Relaxed structures from a DFT study of antisite disorder in Ta2Si (I4/mcm); long-range order parameter 0.74, where 1 is ordered and 0 random

They can include metastable forms, forms that only their symmetry keeps from distorting, and reference structures, such as a clean host or a free molecule. Many lattices were held, and may come from another functional. Learned potentials proposed many of the starting structures, and made any amorphous part.

A periodic cell (70 Si and 140 Ta atoms), relaxed in PBEsol with the lattice free:
210
Lattice="-3.1553 -3.013 -12.6643 -3.089 -15.3076 2.5771 -15.5764 3.0701 2.4694" pbc="T T T"
Si -6.211 -6.045 -11.433
Ta -7.394 -3.939 -10.528
Si -5.378 -2.168 -10.476
Ta -8.362 -13.217 -10.151
Ta -10.356 -11.237 -10.164
Ta -7.181 -10.205 -10.165
Ta -11.47 -8.173 -10.116
Ta -5.273 -8.095 -10.089
Ta -8.323 -7.071 -10.11
Ta -10.444 -5.112 -10.127
Ta -3.992 -5.1 -10.126
Ta -13.566 -3.993 -10.134
Ta -11.542 -2.03 -10.137
Ta -17.707 -1.856 -10.088
Ta -14.639 -0.824 -10.052
Si -9.614 -15.314 -8.984
Si -6.129 -12.27 -8.964
Si -12.497 -12.198 -8.901
Si -9.318 -9.181 -8.88
Si -18.766 -5.961 -8.899
Ta -6.277 -5.714 -8.857
Si -15.605 -2.966 -8.857
Si -9.395 -3.02 -8.909
Si -15.69 -9.132 -8.833
Si -12.514 -6.062 -8.849
Si -3.136 -3.125 -8.787
Ta -5.81 -17.535 -8.591
Ta -6.955 -2.402 -8.332
Ta -11.605 -16.281 -7.717
Ta -13.51 -14.311 -7.651
Si -7.915 -14.053 -7.661
Ta -10.472 -13.238 -7.658
Ta -8.289 -11.29 -7.659
Ta -11.473 -10.136 -7.65
Si -10.649 -1.161 -7.716
Ta -16.597 -13.161 -7.576
Ta -20.887 -11.597 -7.583
Ta -14.58 -11.224 -7.631
Ta -5.257 -10.166 -7.578
Ta -13.533 -8.173 -7.627
Ta -7.213 -8.141 -7.619
Ta -10.393 -7.092 -7.619
Ta -16.644 -7.016 -7.606
Ta -4.17 -7.019 -7.55
Ta -14.625 -5.08 -7.603
Ta -17.648 -3.968 -7.587
Ta -11.414 -3.938 -7.556
Ta -13.465 -2.003 -7.572
Ta -17.756 -10.202 -7.516
Ta -19.59 -7.998 -7.525
Ta -8.458 -5.014 -7.536
Ta -16.531 -0.934 -7.525
Si -5.437 -15.114 -7.34
Ta -5.113 -3.926 -7.19
Si -15.566 -15.235 -6.352
Ta -6.228 -12.659 -6.394
Si -12.486 -12.284 -6.373
Si -15.615 -9.156 -6.361
Si -9.318 -9.165 -6.388
Si -12.529 -6.104 -6.385
Si -9.542 -15.283 -6.349
Si -6.252 -6.113 -6.3
Si -18.708 -5.991 -6.308
Si -15.567 -3.002 -6.315
Si -2.993 -2.9 -6.336
Ta -18.991 -12.87 -6.204
Ta -8.918 -2.267 -6.235
Si -12.333 0.009 -6.228
Ta -7.14 -16.102 -5.786
Ta -10.398 -5.167 -5.264
Ta -16.554 1.078 -5.269
Ta -10.368 -11.2 -5.165
Ta -7.195 -10.185 -5.155
Ta -11.641 -14.641 -5.097
Ta -16.567 -11.274 -5.116
Ta -4.136 -11.239 -5.08
Ta -13.443 -10.171 -5.144
Ta -19.426 -10.016 -5.141
Ta -11.445 -8.194 -5.123
Ta -14.597 -7.087 -5.101
Ta -13.525 -4.053 -5.084
Ta -11.54 -2.164 -5.11
Ta -14.587 -13.182 -5.039
Ta -8.496 -13.235 -4.985
Ta -5.215 -8.197 -5.045
Ta -17.571 -8.044 -4.987
Ta -8.332 -7.09 -5.049
Ta -16.598 -5.087 -5.046
Ta -4.05 -5.139 -5.021
Ta -17.638 -2.022 -5.03
Ta -14.56 -0.899 -5.023
Ta -7.402 -4.232 -4.936
Ta -17.431 -14.352 -4.827
Ta -5.048 -14.35 -4.792
Si -5.434 -2.658 -4.729
Ta -7.127 -0.39 -4.252
Ta -8.925 -16.034 -3.874
Si -15.509 -9.205 -3.856
Si -9.329 -9.169 -3.851
Si -12.472 -6.117 -3.878
Ta -12.35 -12.4 -3.82
Si -6.197 -12.19 -3.839
Si -18.554 -12.137 -3.753
Si -3.114 -9.155 -3.808
Si -6.174 -6.153 -3.771
Si -18.716 -6.029 -3.836
Si -15.577 -3.022 -3.797
Si -3.044 -2.962 -3.79
Si -9.495 -1.243 -3.813
Si -9.528 -3.474 -3.735
Si -12.404 -0.061 -3.732
Ta -4.331 -0.776 -3.309
Ta -7.237 -14.225 -2.632
Ta -10.146 -13.153 -2.602
Ta -8.273 -11.176 -2.574
Ta -11.426 -10.113 -2.551
Ta -13.4 -8.234 -2.64
Ta -10.317 -7.056 -2.609
Ta -14.668 -5.16 -2.589
Ta -11.686 -4.002 -2.567
Ta -7.391 -2.554 -2.608
Ta -14.549 1.015 -2.56
Ta -5.098 -16.195 -2.54
Ta -4.027 -13.144 -2.455
Ta -14.522 -11.243 -2.529
Ta -17.584 -10.062 -2.509
Ta -5.204 -10.13 -2.547
Ta -7.203 -8.227 -2.542
Si -16.435 -7.078 -2.545
Ta -4.083 -7.09 -2.509
Ta -5.046 -4.076 -2.495
Ta -17.689 -3.969 -2.545
Ta -13.557 -2.044 -2.489
Ta -0.962 -2.008 -2.469
Ta -16.562 -0.936 -2.546
Ta -16.465 -13.227 -2.434
Si -8.302 -5.461 -2.418
Ta -2.148 -4.97 -2.439
Ta -13.335 -14.435 -2.34
Si -9.414 0.238 -2.044
Ta -6.371 -0.304 -1.538
Si -12.416 -12.201 -1.276
Si -6.215 -12.239 -1.311
Si -15.456 -9.186 -1.272
Si -3.113 -9.18 -1.302
Si -9.333 -9.127 -1.292
Ta -12.475 -6.083 -1.295
Si -9.567 -3.077 -1.26
Si -12.452 0.002 -1.273
Si -18.53 -12.205 -1.243
Si -6.144 -6.183 -1.219
Si -15.62 -3.021 -1.249
Ta -3.394 -2.321 -1.238
Si -10.735 -13.673 -0.155
Ta -17.576 -8.137 -0.159
Ta -8.284 -13.244 -0.116
Ta -16.602 -5.125 -0.106
Ta -7.486 -4.208 -0.071
Ta -5.255 -14.38 0.048
Ta -14.557 -13.196 0.012
Ta -4.236 -11.221 -0.017
Ta -10.346 -11.149 0.012
Ta -13.417 -10.191 0.022
Ta -7.212 -10.126 -0.023
Ta -11.421 -8.19 0.037
Ta -5.113 -8.24 0.049
Ta -14.534 -7.122 -0.022
Ta -8.28 -7.107 -0.016
Ta -2.19 -7.058 0.033
Ta -4.078 -5.086 0.007
Ta -0.982 -3.908 -0.003
Ta -14.607 -0.931 0.013
Ta -16.522 -11.226 0.052
Ta -10.347 -5.192 0.112
Ta -13.548 -3.99 0.088
Ta -11.519 -2.04 0.052
Ta -8.544 -1.044 0.092
Ta -10.494 1.065 0.096
Ta -5.606 -2.364 0.214
Ta -1.756 -0.836 0.213
Si -6.408 -0.025 1.1
Si -6.338 -12.224 1.199
Ta -2.449 -9.524 1.157
Si -15.507 -9.206 1.232
Si -18.658 -12.179 1.273
Si -12.482 -12.244 1.304
Si -9.329 -9.113 1.273
Si -12.514 -6.092 1.31
Si -6.173 -6.132 1.28
Si -9.423 -3.107 1.321
Si -15.652 -3.037 1.273
Si -12.533 0.07 1.304
Si -16.277 -7.027 1.881
Ta -7.323 -14.423 2.361
Ta -8.442 -11.258 2.444
Ta -10.42 -13.26 2.465
Ta -16.591 -13.203 2.519
Ta -4.404 -13.193 2.503
Ta -14.54 -11.214 2.531
Ta -11.457 -10.152 2.541
Ta -17.656 -10.044 2.516
Ta -13.505 -2.03 2.527
Ta -13.466 -8.184 2.557
Ta -10.397 -7.068 2.575
Ta -14.693 -5.146 2.61
Ta -11.499 -4.028 2.582
Si -12.48 -12.231 3.821
Si -18.646 -12.099 3.811
Si -15.549 -9.148 3.822
Si -16.422 -11.444 4.492

A periodic cell (70 Si and 140 Ta atoms), relaxed in PBEsol with the lattice free:
210
Lattice="6.2033 -12.2252 5.0998 12.4855 6.1754 -5.0425 3.1889 9.1804 12.6698" pbc="T T T"
Si 12.482 6.178 -3.921
Ta 11.419 4.121 -2.713
Ta 13.627 2.206 -2.487
Si 12.207 6.435 -1.464
Si 12.529 0.141 -1.206
Si 9.409 3.17 -1.237
Si 13.224 4.228 -0.778
Ta 10.125 5.508 -0.441
Ta 14.489 6.762 -0.355
Ta 4.191 -0.943 -0.165
Ta 17.699 -4.021 -0.109
Ta 7.338 -1.951 -0.106
Ta 16.688 -0.998 -0.135
Ta 13.444 -2.032 0.03
Ta 10.404 -0.88 0.022
Ta 2.136 0.957 -0.029
Ta 14.759 1.002 0.04
Ta 8.403 1.146 0.017
Ta 5.206 2.151 0.011
Ta 7.229 4.083 -0.004
Ta 11.694 2.277 0.11
Ta 11.819 8.222 0.489
Ta 14.913 3.507 1.141
Si 3.234 -3.026 1.207
Si 6.255 0.054 1.208
Ta 12.38 5.623 1.204
Si 12.342 -6.066 1.302
Si 9.329 -2.943 1.275
Si 12.542 0.056 1.312
Ta 15.598 -3.041 1.365
Ta 9.721 3.499 1.353
Si 16.316 -5.506 1.951
Ta 10.001 6.875 2.23
Ta 2.083 -0.967 2.336
Ta 4.188 -5.133 2.392
Ta 5.399 -2.152 2.352
Ta 8.365 -0.868 2.441
Ta 4.096 0.99 2.425
Ta 14.38 -7.068 2.527
Ta 17.788 -1.812 2.505
Ta 7.363 2.122 2.479
Ta 5.143 4.091 2.471
Ta 13.722 8.399 2.547
Ta 14.367 11.527 2.461
Ta 11.363 -8.157 2.568
Ta 8.392 -7.098 2.585
Ta 10.247 -5.017 2.576
Ta 13.309 -3.961 2.591
Ta 11.372 -2.004 2.589
Ta 10.417 1.003 2.576
Ta 16.561 1.153 2.592
Ta 8.09 5.08 2.649
Ta 14.594 -0.936 2.67
Ta 14.733 5.649 2.68
Si 7.272 -3.946 2.833
Ta 13.623 1.864 2.845
Ta 11.802 3.882 3.096
Si 3.337 -3.073 3.729
Si 6.325 -0.014 3.737
Si 3.032 3.078 3.72
Si 9.298 -9.176 3.834
Si 12.305 -6.066 3.829
Si 6.257 -5.992 3.789
Ta 16.118 -3.666 3.793
Si 15.562 3.312 3.778
Si 9.295 -2.865 3.863
Si 12.421 -0.081 3.934
Si 9.4 3.044 3.887
Si 6.139 6.114 3.881
Ta 12.07 6.886 3.87
Ta 5.415 2.267 4.432
Ta 4.273 -0.954 4.946
Ta 7.178 -8.122 5.045
Ta 8.348 -5.027 5.042
Ta 13.361 10.147 5.011
Ta 10.243 -7.054 5.086
Ta 11.335 -3.906 5.111
Ta 13.561 -2.181 5.063
Ta 7.112 -2.063 5.113
Ta 19.775 -1.959 5.111
Ta 16.572 -1.023 5.059
Ta 8.448 0.92 5.091
Si 14.899 0.932 5.09
Ta 17.69 2.219 5.069
Ta 8.342 7.096 5.065
Ta 14.24 -5.003 5.152
Ta 11.537 2.099 5.209
Ta 7.345 4.018 5.238
Ta 13.484 4.24 5.183
Ta 4.143 5.019 5.232
Ta 10.391 5.098 5.192
Ta 14.439 6.998 5.214
Ta 16.742 5.235 5.266
Si 10.254 -0.875 5.463
Si 4.996 -3.535 5.694
Si 11.595 8.453 5.853
Ta 15.662 9.134 6.032
Ta 3.315 2.272 6.157
Si 9.263 -9.133 6.316
Si 6.204 -5.944 6.27
Si 15.592 -3.045 6.338
Si 18.566 0.1 6.296
Si 6.305 6.161 6.336
Si 12.404 12.234 6.299
Si 12.301 -6.055 6.383
Si 9.237 -3.033 6.415
Si 12.543 -0.05 6.363
Ta 6.007 0.51 6.396
Si 9.486 3.008 6.423
Si 15.603 3.158 6.371
Si 9.319 9.156 6.418
Si 12.402 6.169 6.482
Si 5.513 3.283 6.93
Ta 7.191 -10.099 7.492
Ta 14.509 11.367 7.543
Ta 8.266 -7.026 7.594
Ta 11.377 -2.066 7.608
Ta 17.665 -2.014 7.643
Ta 14.591 -1.005 7.626
Ta 8.313 -0.948 7.618
Ta 16.508 1.055 7.581
Ta 13.578 2.014 7.581
Ta 19.673 2.129 7.622
Ta 8.573 5.201 7.56
Ta 4.171 7.043 7.597
Ta 10.263 -5.093 7.69
Ta 7.17 -3.953 7.656
Ta 13.428 -3.968 7.693
Ta 5.211 -1.878 7.729
Ta 10.44 0.961 7.714
Ta 11.604 4.048 7.721
Ta 17.717 4.103 7.672
Ta 14.583 5.181 7.696
Ta 16.709 7.109 7.666
Ta 7.297 8.088 7.717
Ta 11.409 10.266 7.706
Ta 13.493 8.228 7.758
Ta 7.565 2.131 7.863
Ta 10.441 7.194 7.93
Ta 4.168 1.082 8.431
Ta 3.563 3.727 8.453
Ta 6.083 5.279 8.708
Si 6.179 -6.041 8.898
Si 15.672 -3.151 8.887
Si 9.314 -3.021 8.928
Si 12.526 -0.049 8.902
Si 18.549 0.067 8.899
Si 15.587 3.104 8.901
Si 9.375 9.276 8.94
Ta 15.687 9.35 8.859
Si 12.468 12.31 8.87
Si 6.429 0.061 9.01
Si 9.582 3.138 9.005
Si 18.779 6.136 8.961
Si 12.556 6.164 9.009
Si 8.199 6.764 9.832
Ta 8.312 -5.133 10.136
Ta 13.529 -2.117 10.148
Ta 20.682 1.014 10.089
Ta 5.374 8.063 10.055
Ta 11.427 -4.017 10.202
Ta 7.276 -2.047 10.226
Ta 10.434 -1.017 10.194
Ta 16.51 -0.991 10.17
Ta 14.581 1.014 10.158
Ta 11.618 2.023 10.193
Ta 17.651 2.117 10.166
Ta 19.771 4.017 10.154
Ta 13.514 4.075 10.205
Ta 16.643 5.165 10.165
Ta 17.789 8.264 10.222
Ta 7.302 10.15 10.173
Ta 13.537 10.259 10.235
Ta 10.411 11.399 10.19
Ta 8.547 0.99 10.288
Ta 5.71 2.302 10.29
Ta 10.409 5.252 10.31
Ta 14.729 7.162 10.253
Si 11.672 8.471 10.268
Ta 7.704 4.103 10.49
Ta 4.079 5.354 10.505
Si 15.559 3.093 11.428
Si 6.401 6.09 11.393
Si 18.72 6.097 11.449
Si 9.464 9.286 11.406
Si 9.347 -3.08 11.464
Si 6.389 0.043 11.507
Si 12.498 -0.043 11.453
Si 9.647 3.02 11.55
Si 12.594 6.188 11.467
Ta 19.735 2.088 12.561
Ta 17.627 4.027 12.648
Ta 11.508 -2.131 12.713
Ta 14.561 -0.957 12.709
Ta 16.548 1.021 12.678
Ta 13.488 2.055 12.707
Ta 5.458 3.987 12.718
Ta 14.633 5.19 12.716
Ta 4.269 7.054 12.663
Ta 8.415 -1 12.775
Ta 10.426 0.955 12.799
Ta 11.64 4.108 12.814
Si 8.832 5.227 12.818
Ta 7.511 1.969 12.906
Si 9.394 -3.116 13.955
Si 12.498 -0.031 13.992
Si 9.563 3.121 14.018
Ta 10.419 -1.039 15.238
Si 8.58 0.78 15.288
Si 9.434 -3.159 16.424

A periodic cell (70 Si and 140 Ta atoms), relaxed in PBEsol with the lattice free:
210
Lattice="6.2599 6.1694 -10.1627 12.3896 -6.0541 5.0711 -3.2006 -15.3586 -7.6265" pbc="T T T"
Si 3.064 -9.142 -16.403
Ta 8.315 -11.182 -15.306
Ta 5.195 -10.137 -15.059
Ta 4.114 -7.17 -14.968
Si 6.262 -6.047 -13.956
Si 3.007 -9.254 -13.913
Si 9.381 -9.138 -13.947
Ta 6.27 -12.339 -13.686
Ta 8.639 -13.146 -12.825
Ta 2.089 -7.065 -12.833
Ta 7.249 -3.951 -12.786
Ta 5.151 -1.982 -12.788
Ta 10.427 -11.122 -12.656
Ta 0.856 -10.123 -12.66
Ta 7.312 -10.126 -12.652
Si 5.431 -8.345 -12.724
Ta 8.397 -7.01 -12.725
Ta 11.324 -14.225 -12.572
Ta 4.012 -11.351 -12.603
Ta 4.167 -5.063 -12.636
Si 12.466 -12.141 -11.453
Si 3.017 -9.194 -11.476
Si 6.311 -6.042 -11.51
Si 6.137 0.11 -11.462
Si -0.138 -12.249 -11.402
Si 9.339 -9.064 -11.426
Si 9.254 -2.905 -11.421
Ta 6.651 -13.207 -11.004
Si 5.64 -3.779 -10.82
Ta 4.189 -7.124 -10.557
Ta 5.568 2.572 -10.631
Ta 5.242 -10.152 -10.44
Ta 1.916 -5.137 -10.335
Ta 13.31 -14.29 -10.208
Ta 3.97 -13.117 -10.179
Si 10.041 -13.027 -10.199
Ta 1.996 -11.217 -10.171
Ta 14.555 -11.241 -10.195
Ta 8.291 -11.12 -10.183
Ta 11.455 -9.981 -10.187
Si 13.31 -8.156 -10.16
Ta 7.184 -8.074 -10.244
Ta 10.215 -6.925 -10.197
Ta 11.349 -3.907 -10.171
Ta 3.981 -1.044 -10.194
Ta 8.308 1.076 -10.194
Ta 1.044 -8.239 -10.069
Ta 8.248 -4.976 -10.122
Ta 7.142 -1.882 -10.104
Ta 10.321 -0.84 -10.142
Si 7.254 4.016 -9.426
Ta 3.852 -3.743 -9.059
Si 9.08 -15.295 -8.958
Si 12.37 -12.139 -8.994
Si 3.32 -8.992 -8.963
Si 6.008 -5.982 -8.957
Si 2.948 -15.222 -8.856
Si -0.097 -12.261 -8.917
Si 6.063 -12.024 -8.919
Si 15.477 -9.125 -8.934
Si 9.265 -9.027 -8.947
Si 12.317 -5.985 -8.915
Si 9.262 -2.894 -8.88
Ta 5.807 0.454 -8.926
Si 9.406 3.116 -8.749
Ta 11.197 -14.265 -7.963
Ta 3.53 -6.377 -7.941
Ta 5.151 -14.333 -7.835
Ta 8.177 -13.201 -7.833
Ta 10.233 -11.16 -7.782
Ta 14.413 -7.052 -7.771
Ta 10.208 -17.305 -7.669
Ta 3.988 -11.1 -7.687
Ta 13.374 -10.079 -7.721
Ta 7.092 -9.946 -7.742
Ta 11.375 -8.088 -7.715
Ta 8.229 -6.914 -7.702
Ta 16.418 -5.039 -7.686
Ta 11.419 -1.96 -7.678
Ta 14.564 -0.879 -7.659
Ta 8.21 -0.791 -7.666
Ta 10.411 1.019 -7.665
Ta -1.055 -14.484 -7.621
Ta 2.079 -13.116 -7.61
Ta 0.987 -10.186 -7.648
Si 1.389 -7.595 -7.59
Ta 10.259 -4.985 -7.63
Ta 7.198 -3.913 -7.626
Ta 13.366 -3.948 -7.632
Ta 7.152 -16.282 -7.499
Ta 5.239 -1.935 -7.545
Ta 7.293 2.137 -7.535
Ta 5.238 4.125 -7.516
Si 1.001 -16.169 -7.37
Ta 3.779 0.753 -7.189
Si 5.306 -8.247 -7.139
Si 9.259 -9.052 -6.457
Si 9.247 -15.203 -6.416
Ta 12.283 -12.378 -6.426
Ta 6.154 -12.217 -6.4
Si 15.464 -9.094 -6.427
Si 12.382 -6.068 -6.397
Si 6.065 -5.94 -6.402
Ta 3.341 -3.881 -6.403
Si 15.489 -2.946 -6.383
Si 12.557 0.04 -6.385
Si 6.114 0.123 -6.354
Si 3.114 -15.202 -6.327
Ta -0.145 -12.354 -6.342
Si 3.065 -9.063 -6.343
Si 9.311 -2.881 -6.349
Ta 8.148 -11.098 -5.162
Ta 11.38 -10.084 -5.182
Ta 7.158 -8.037 -5.152
Ta 14.446 -5.078 -5.19
Ta 10.393 -0.708 -5.227
Ta 10.175 -19.421 -5.061
Ta 8.253 -17.364 -5.106
Ta 5.18 -16.273 -5.068
Ta 11.329 -16.189 -5.139
Ta 7.158 -14.323 -5.06
Ta 10.087 -13.151 -5.073
Ta 2.079 -11.191 -5.075
Ta 0.94 -8.159 -5.105
Ta 13.456 -8.181 -5.132
Ta 10.298 -6.978 -5.145
Ta 8.299 -5.022 -5.105
Ta 11.43 -3.962 -5.115
Ta 1.078 -2.212 -5.146
Ta 7.165 -1.908 -5.106
Ta 4.065 -1.102 -5.061
Ta 16.446 -0.799 -5.115
Ta 8.135 0.913 -5.062
Ta 4.057 -13.206 -5.02
Ta -1.035 -10.135 -5.05
Ta 5.133 -10.062 -5.039
Ta 4.077 -6.977 -5.045
Ta 13.51 -1.979 -4.982
Ta 5.136 2.135 -5.009
Ta 0.996 -14.344 -4.937
Ta 5.45 -3.88 -4.876
Si 1.981 -5.403 -4.783
Si 12.248 -12.169 -3.851
Ta 9.253 -9.131 -3.861
Ta 15.884 -3.308 -3.857
Si 3.167 -3.171 -3.873
Si 6.179 -18.388 -3.799
Si 9.239 -15.257 -3.838
Si 6.141 -12.178 -3.801
Si 3.043 -9.08 -3.813
Si -0.14 -6.097 -3.809
Si 6.212 -6.061 -3.779
Si 12.445 -6.097 -3.814
Ta 9.358 -2.736 -3.753
Si 6.096 0.067 -3.762
Si 12.364 0.09 -3.75
Ta 2.261 -0.975 -2.8
Si 14.903 -0.993 -2.795
Ta 1.032 -4.042 -2.682
Ta 8.307 -19.384 -2.552
Ta 10.212 -17.323 -2.616
Ta 7.186 -16.259 -2.572
Ta 13.39 -10.071 -2.638
Ta 14.58 -7.477 -2.575
Ta 5.199 -14.265 -2.484
Ta 11.257 -14.275 -2.543
Ta 8.152 -13.23 -2.47
Ta 10.186 -11.266 -2.506
Ta 4.041 -11.145 -2.519
Ta 7.066 -10.08 -2.499
Ta 11.375 -8.157 -2.522
Ta 5.096 -8.081 -2.538
Ta 1.984 -7.019 -2.526
Ta 8.274 -6.986 -2.5
Ta 4.094 -5.114 -2.477
Ta 10.342 -5.057 -2.535
Ta 7.215 -4.017 -2.485
Ta 13.459 -3.985 -2.548
Si 7.626 -1.439 -2.467
Ta 4.095 1.04 -2.522
Ta 11.589 -2.123 -2.438
Ta 5.085 -1.995 -2.396
Si 9.687 -0.274 -2.449
Si 9.232 -15.293 -1.273
Si 6.089 -12.168 -1.26
Si 12.34 -12.112 -1.271
Si 9.206 -9.121 -1.283
Si 12.466 -6.098 -1.281
Si 2.974 -2.986 -1.272
Si 6.169 -6.043 -1.231
Si 9.368 -2.997 -1.178
Si 15.491 -2.936 -1.248
Ta 0.228 -0.579 -1.161
Ta 10.245 -13.161 -0.048
Ta 8.191 -11.229 -0.015
Ta 11.251 -10.091 -0.022
Ta 7.102 -8.132 -0.011
Ta 10.278 -7.03 -0.046
Ta 8.302 -5.071 0.017
Ta 5.144 -3.924 -0.009
Ta 14.487 -5.061 0.054
Ta 11.447 -4.015 0.083
Ta 7.202 -2.004 0.053
Si 9.142 -9.147 1.195
Si 6.216 -6.032 1.244
Si 12.414 -6.146 1.282
Si 9.33 -3.036 1.316
Ta 11.203 -8.184 2.314
Ta 10.394 -5.132 2.602
Ta 7.239 -4.004 2.574
